Relaxed structures: I4/mmm MoSi2(110) on P63/mmc Zn(0001)

1 cell of MoSi2(110) on 3 of Zn(0001), with [1-1-1] along [1-100]; the film is strained by +0.8% and +0.6% in the plane and −0.1% along its normal. The learned potential PET-MAD placed the film on the substrate, for up to three pairs of terminations. DFT then relaxed up to 6 Å on each side of the interface, with the rest of the substrate held and the rest of the film rigid, and the same atoms of each slab alone.

The interface (6 Mo, 12 Si and 15 Zn atoms), relaxed in r2SCAN+rVV10:
33
Lattice="0 4.5514 0 -3.9416 -2.2757 0 0 0 35.84" pbc="T T F"
Zn -2.636 -1.517 6.593
Zn -1.322 0.759 6.593
Zn -0.008 3.034 6.593
Zn -1.319 -0.759 8.971
Zn -2.633 1.516 8.971
Zn -0.005 1.516 8.971
Zn -2.628 -1.517 11.267
Zn -1.314 0.759 11.267
Zn 0 3.034 11.267
Zn -0.011 1.509 13.462
Zn -1.327 -0.76 13.608
Zn -2.634 1.509 13.604
Zn -2.629 3.004 15.835
Zn -0.006 3.009 15.811
Zn -1.338 0.722 15.865
Si -1.316 -0.759 18.105
Si -2.633 1.505 18.102
Mo -0.015 1.505 18.144
Si -3.293 -1.888 20.338
Mo -1.968 0.376 20.348
Si -0.647 2.639 20.338
Si -1.324 -0.75 22.597
Si -2.621 1.498 22.598
Mo -0.001 1.512 22.597
Si -3.293 -1.888 24.852
Mo -1.971 0.372 24.851
Si -0.653 2.634 24.851
Mo -3.94 -0.766 27.069
Si -1.322 -0.752 27.111
Si -2.621 1.5 27.111
Mo -1.966 0.374 29.246
Si -3.293 -1.882 29.331
Si -0.642 2.631 29.331

The strained slab of I4/mmm MoSi2(110) alone (6 Mo and 12 Si atoms), relaxed in r2SCAN+rVV10:
18
Lattice="0 4.5514 0 -3.9416 -2.2757 0 0 0 25.6" pbc="T T F"
Si -1.341 -0.757 7.163
Si -2.622 1.43 7.163
Mo -0.011 1.474 7.252
Mo -1.982 0.336 9.434
Si -3.304 2.628 9.389
Si -0.659 2.595 9.389
Si -2.634 1.467 11.666
Mo -0.011 1.474 11.669
Si -1.329 3.757 11.665
Mo -1.981 0.336 13.918
Si -3.303 2.627 13.919
Si -0.663 2.598 13.919
Mo -0.009 1.473 16.136
Si -2.631 1.463 16.178
Si -1.332 3.762 16.178
Mo -1.976 0.338 18.313
Si -3.302 2.633 18.398
Si -0.652 2.594 18.399
